Relaxed surfaces of CAl2GaAg2 (P-3)

Miller indices refer to the conventional cell with roughly a = 5.8 Å, c = 30.0 Å. A slab's termination, or an adsorbate's site, needn't be the most stable one. Unless it was free, the lattice is the bulk crystal's, which may come from another functional.

A (0001) slab (18 Ag, 18 Al, 9 C and 9 Ga atoms), relaxed in RPBE with the first 42 atoms held:
54
Lattice="5.7912 0 0 -2.8956 5.0153 0 0 0 42.8786" pbc="T T F"
Ga 0.009 1.696 5.945
Ga -1.431 4.16 5.945
Ga 1.422 4.175 5.945
Ag 2.892 0.007 8.311
Ag 1.456 2.507 8.311
Ag 4.339 2.501 8.311
Al 0 0 8.448
Al 0 3.344 10.676
Ag 4.331 0.822 10.79
Ag 1.442 0.854 10.79
Ag 2.914 3.34 10.79
Al 2.896 1.672 13.142
Ag -0.011 1.669 13.217
Ag -1.445 4.19 13.217
Ag 1.456 4.171 13.217
Ga 2.896 0 15.495
Ga -1.448 2.508 15.495
Ga 1.448 2.508 15.495
Ag 1.44 0.844 17.774
Ag 4.34 0.825 17.774
Al 0 3.344 17.848
Ag 2.906 3.346 17.774
Ag -0.019 1.676 20.201
Ag -1.435 4.194 20.201
Ag 1.454 4.161 20.201
Al 2.896 1.672 20.315
Al 0 0 22.519
Ag -1.452 2.53 22.686
Ag 1.43 2.493 22.686
Ag 0.022 5.008 22.686
Ga 4.284 0.783 25.041
Ga 1.432 0.914 25.041
Ga 2.971 3.318 25.041
Al 2.896 1.672 27.847
Al 0 0 27.872
Al 0 3.344 27.925
C 0.965 1.673 28.159
C -1.929 3.344 28.159
C 0.965 5.015 28.159
Al 3.865 0.012 30.123
Al 0.974 1.662 30.123
Al 3.848 3.341 30.123
C 0 0 31.14
C 2.896 1.672 31.141
C 0 3.344 31.134
Al -0.962 1.674 32.153
Al 1.927 3.345 32.153
Al -0.964 5.011 32.153
C 1.931 0 34.12
C -0.965 1.672 34.12
C 1.93 3.344 34.12
Al 0 0 34.336
Al 2.896 1.672 34.335
Al 0 3.344 34.339

A (0001) slab with O added as an adsorbate (18 Ag, 18 Al, 9 C, 9 Ga and 1 O atoms), relaxed in RPBE with the first 47 atoms held:
55
Lattice="5.7912 0 0 -2.8956 5.0153 0 0 0 42.8786" pbc="T T F"
Al 0 0 6.042
Al 2.896 1.672 6.043
Al 0 3.344 6.039
C 1.93 0 6.259
C -0.965 1.672 6.259
C 1.93 3.344 6.259
Al -0.962 1.674 8.225
Al 1.927 3.345 8.225
Al -0.965 5.011 8.225
C 0 0 9.241
C 2.896 1.672 9.235
C 0 3.344 9.246
Al 3.865 0.012 10.256
Al 0.974 1.662 10.256
Al 3.848 3.341 10.256
C 0.965 1.673 12.22
C -1.929 3.344 12.22
C 0.965 5.015 12.22
Al 0 0 12.506
Al 2.896 1.672 12.531
Al 0 3.344 12.453
Ga 4.284 0.783 15.338
Ga 1.432 0.914 15.338
Ga 2.971 3.318 15.338
Ag -1.452 2.53 17.693
Ag 1.43 2.493 17.693
Ag 0.022 5.008 17.693
Al 0 0 17.859
Al 2.896 1.672 20.064
Ag -0.019 1.676 20.178
Ag -1.435 4.194 20.178
Ag 1.454 4.161 20.178
Al 0 3.344 22.53
Ag 1.44 0.844 22.605
Ag 4.34 0.825 22.605
Ag 2.906 3.346 22.605
Ga 2.896 0 24.883
Ga -1.448 2.508 24.883
Ga 1.448 2.508 24.883
Ag -0.011 1.669 27.162
Al 2.896 1.672 27.236
Ag -1.445 4.19 27.162
Ag 1.456 4.171 27.162
Ag 4.331 0.822 29.589
Ag 1.442 0.854 29.589
Ag 2.914 3.34 29.589
Al 0 3.344 29.703
Al -0.001 0.001 31.869
Ag 2.889 0.012 32.083
Ag 1.457 2.508 32.081
Ag 4.335 2.5 32.082
Ga -0.011 1.814 34.437
Ga -1.323 4.118 34.438
Ga 1.329 4.102 34.437
O 5.789 0.001 35.237

A (0001) slab (18 Ag, 18 Al, 9 C and 9 Ga atoms), relaxed in RPBE with the first 47 atoms held:
54
Lattice="5.7912 0 0 -2.8956 5.0153 0 0 0 42.8786" pbc="T T F"
Al 0 0 6.042
Al 2.896 1.672 6.043
Al 0 3.344 6.039
C 1.93 0 6.259
C -0.965 1.672 6.259
C 1.93 3.344 6.259
Al -0.962 1.674 8.225
Al 1.927 3.345 8.225
Al -0.965 5.011 8.225
C 0 0 9.241
C 2.896 1.672 9.235
C 0 3.344 9.246
Al 3.865 0.012 10.256
Al 0.974 1.662 10.256
Al 3.848 3.341 10.256
C 0.965 1.673 12.22
C -1.929 3.344 12.22
C 0.965 5.015 12.22
Al 0 0 12.506
Al 2.896 1.672 12.531
Al 0 3.344 12.453
Ga 4.284 0.783 15.338
Ga 1.432 0.914 15.338
Ga 2.971 3.318 15.338
Ag -1.452 2.53 17.693
Ag 1.43 2.493 17.693
Ag 0.022 5.008 17.693
Al 0 0 17.859
Al 2.896 1.672 20.064
Ag -0.019 1.676 20.178
Ag -1.435 4.194 20.178
Ag 1.454 4.161 20.178
Al 0 3.344 22.53
Ag 1.44 0.844 22.605
Ag 4.34 0.825 22.605
Ag 2.906 3.346 22.605
Ga 2.896 0 24.883
Ga -1.448 2.508 24.883
Ga 1.448 2.508 24.883
Ag -0.011 1.669 27.162
Al 2.896 1.672 27.236
Ag -1.445 4.19 27.162
Ag 1.456 4.171 27.162
Ag 4.331 0.822 29.589
Ag 1.442 0.854 29.589
Ag 2.914 3.34 29.589
Al 0 3.344 29.703
Al 0 0.012 31.958
Ag 2.888 0.017 32.067
Ag 1.459 2.514 32.063
Ag 4.34 2.501 32.064
Ga 0.01 1.704 34.397
Ga -1.433 4.171 34.382
Ga 1.428 4.186 34.381
